Relaxed structures: R3m MoS2(0001) on Fm-3m PbSe(111)

7 cells of MoS2(0001) on 4 of PbSe(111), with [5-4-10] along [10-1]; the film is strained by +3.4% and +3.4% in the plane and −1.5% along its normal. The learned potential PET-MAD placed the film on the substrate, for up to three pairs of terminations. DFT then relaxed up to 6 Å on each side of the interface, with the rest of the substrate held and the rest of the film rigid, and the same atoms of each slab alone.

The interface (28 Mo, 28 Pb, 56 S and 28 Se atoms), relaxed in r2SCAN+rVV10:
140
Lattice="-8.6904 0 0 4.3452 -7.5261 0 0 0 61.44" pbc="T T F"
Pb -0.105 -5.079 6.543
Pb -2.277 -1.316 6.543
Se 2.083 -6.323 7.919
Se -0.09 -2.56 7.919
Se -2.109 -6.227 8.038
Se -4.281 -2.464 8.038
Pb -2.231 -3.79 9.718
Pb -4.404 -0.027 9.718
Pb 2.162 -3.775 9.855
Pb -0.011 -0.012 9.855
Se -4.397 -5.048 11.544
Se -6.569 -1.284 11.544
Se 0.054 -4.984 11.611
Se -2.119 -1.221 11.611
Pb -2.173 -6.272 13.354
Pb 2.173 -6.272 13.354
Pb -4.345 -2.509 13.354
Pb 0 -2.509 13.354
Se -2.173 -3.763 15.128
Se 2.173 -3.763 15.128
Se -4.345 0 15.128
Se 0 0 15.128
Pb -4.345 -5.017 16.901
Pb 0 -5.017 16.901
Pb -6.518 -1.254 16.901
Pb -2.173 -1.254 16.901
Se -2.173 -6.272 18.675
Se 2.173 -6.272 18.675
Se -4.345 -2.509 18.675
Se 0 -2.509 18.675
Pb -2.173 -3.763 20.449
Pb 2.173 -3.763 20.449
Pb -4.345 0 20.449
Pb 0 0 20.449
Se -4.345 -5.017 22.223
Se 0 -5.017 22.223
Se -6.518 -1.254 22.223
Se -2.173 -1.254 22.223
Pb -2.173 -6.272 23.997
Pb 2.173 -6.272 23.997
Pb -4.345 -2.509 23.997
Pb 0 -2.509 23.997
Se -2.22 -3.789 25.739
Se -4.372 -0.022 25.725
Se -4.311 -7.512 25.784
Se -6.496 -3.744 25.765
Pb -4.344 -5.01 27.486
Pb -6.513 -1.254 27.466
Pb 0.069 -4.989 27.609
Pb -2.109 -1.217 27.634
Se 2.131 -6.301 29.315
Se -2.182 -6.239 29.332
Se 0.023 -2.513 29.257
Se -4.289 -2.515 29.406
Pb 0.033 -7.475 30.698
Pb -2.016 -3.718 30.693
S -4.165 -6.782 33.566
S -1.058 -5.71 33.571
S 2.044 -4.632 33.571
S -3.56 -3.556 33.592
S -0.439 -2.483 33.578
S -6.028 -1.408 33.571
S -2.908 -0.341 33.591
Mo -0.438 -7.506 35.098
Mo 2.671 -6.42 35.099
Mo -2.927 -5.354 35.095
Mo 0.185 -4.277 35.095
Mo -5.416 -3.199 35.106
Mo -2.299 -2.134 35.107
Mo -7.889 -1.044 35.097
S -4.163 -6.782 36.619
S -1.061 -5.711 36.613
S 2.039 -4.635 36.622
S -3.549 -3.564 36.624
S -0.434 -2.485 36.62
S -6.03 -1.403 36.62
S -2.919 -0.334 36.62
S -2.305 -7.139 39.652
S 0.799 -6.064 39.652
S -4.788 -4.989 39.652
S -1.684 -3.914 39.652
S 1.419 -2.839 39.652
S -4.167 -1.763 39.652
S -1.064 -0.688 39.652
Mo -4.167 -6.78 41.178
Mo -1.063 -5.705 41.178
Mo 2.041 -4.629 41.178
Mo -3.546 -3.554 41.178
Mo -0.442 -2.479 41.178
Mo -6.029 -1.404 41.178
Mo -2.925 -0.329 41.178
S -2.304 -7.139 42.703
S 0.8 -6.064 42.703
S -4.787 -4.989 42.703
S -1.683 -3.914 42.703
S 1.42 -2.839 42.703
S -4.166 -1.764 42.703
S -1.063 -0.689 42.703
S -0.443 -7.498 45.763
S 2.661 -6.422 45.763
S -2.926 -5.347 45.763
S 0.178 -4.272 45.763
S -5.409 -3.197 45.763
S -2.305 -2.122 45.763
S -7.892 -1.047 45.763
Mo -2.305 -7.138 47.289
Mo 0.799 -6.063 47.289
Mo -4.787 -4.988 47.289
Mo -1.684 -3.913 47.289
Mo 1.42 -2.837 47.289
Mo -4.167 -1.762 47.289
Mo -1.063 -0.687 47.289
S -0.442 -7.498 48.814
S 2.662 -6.423 48.814
S -2.925 -5.348 48.814
S 0.179 -4.272 48.814
S -5.408 -3.197 48.814
S -2.304 -2.122 48.814
S -7.891 -1.047 48.814
S -4.165 -6.777 51.834
S -1.061 -5.702 51.834
S 2.042 -4.627 51.834
S -3.544 -3.551 51.834
S -0.44 -2.476 51.834
S -6.027 -1.401 51.834
S -2.923 -0.326 51.834
Mo -0.441 -7.495 53.359
Mo 2.663 -6.419 53.359
Mo -2.924 -5.344 53.359
Mo 0.18 -4.269 53.359
Mo -5.407 -3.194 53.359
Mo -2.303 -2.119 53.359
Mo -7.89 -1.044 53.359
S -4.164 -6.778 54.884
S -1.061 -5.703 54.884
S 2.043 -4.628 54.884
S -3.544 -3.553 54.884
S -0.44 -2.478 54.884
S -6.027 -1.402 54.884
S -2.923 -0.327 54.884

The strained slab of R3m MoS2(0001) alone (28 Mo and 56 S atoms), relaxed in r2SCAN+rVV10:
84
Lattice="-8.6904 0 0 4.3452 -7.5261 0 0 0 34.56" pbc="T T F"
S -4.169 -6.785 6.627
S -1.065 -5.71 6.628
S 2.039 -4.635 6.628
S -3.548 -3.559 6.628
S -0.444 -2.484 6.628
S -6.031 -1.409 6.628
S -2.927 -0.334 6.627
Mo -0.443 -7.502 8.149
Mo 2.66 -6.427 8.149
Mo -2.927 -5.352 8.149
Mo 0.177 -4.277 8.149
Mo -5.41 -3.201 8.149
Mo -2.306 -2.126 8.149
Mo -7.893 -1.051 8.149
S -4.168 -6.785 9.669
S -1.065 -5.71 9.669
S 2.039 -4.635 9.669
S -3.548 -3.559 9.669
S -0.444 -2.484 9.669
S -6.031 -1.409 9.669
S -2.927 -0.334 9.669
S -2.306 -7.143 12.701
S 0.797 -6.068 12.701
S -4.789 -4.993 12.701
S -1.685 -3.917 12.701
S 1.418 -2.842 12.701
S -4.169 -1.767 12.701
S -1.065 -0.692 12.701
Mo -4.168 -6.783 14.227
Mo -1.064 -5.708 14.227
Mo 2.039 -4.633 14.227
Mo -3.547 -3.558 14.227
Mo -0.444 -2.483 14.227
Mo -6.03 -1.408 14.227
Mo -2.926 -0.333 14.227
S -2.305 -7.143 15.752
S 0.798 -6.068 15.752
S -4.788 -4.993 15.752
S -1.685 -3.918 15.752
S 1.419 -2.843 15.752
S -4.168 -1.767 15.752
S -1.064 -0.692 15.752
S -0.444 -7.501 18.812
S 2.66 -6.426 18.812
S -2.927 -5.351 18.812
S 0.177 -4.276 18.812
S -5.41 -3.201 18.812
S -2.306 -2.125 18.812
S -7.893 -1.05 18.812
Mo -2.306 -7.142 20.338
Mo 0.798 -6.067 20.338
Mo -4.789 -4.991 20.338
Mo -1.685 -3.916 20.338
Mo 1.419 -2.841 20.338
Mo -4.168 -1.766 20.338
Mo -1.064 -0.691 20.338
S -0.443 -7.502 21.863
S 2.661 -6.426 21.863
S -2.926 -5.351 21.863
S 0.178 -4.276 21.863
S -5.409 -3.201 21.863
S -2.305 -2.126 21.863
S -7.892 -1.051 21.863
S -4.166 -6.781 24.883
S -1.062 -5.705 24.883
S 2.041 -4.63 24.883
S -3.545 -3.555 24.883
S -0.442 -2.48 24.883
S -6.028 -1.405 24.883
S -2.925 -0.33 24.883
Mo -0.442 -7.498 26.408
Mo 2.662 -6.423 26.408
Mo -2.925 -5.348 26.408
Mo 0.179 -4.273 26.408
Mo -5.408 -3.198 26.408
Mo -2.304 -2.123 26.408
Mo -7.891 -1.047 26.408
S -4.166 -6.782 27.933
S -1.062 -5.707 27.933
S 2.042 -4.632 27.933
S -3.545 -3.556 27.933
S -0.441 -2.481 27.933
S -6.028 -1.406 27.933
S -2.924 -0.331 27.933
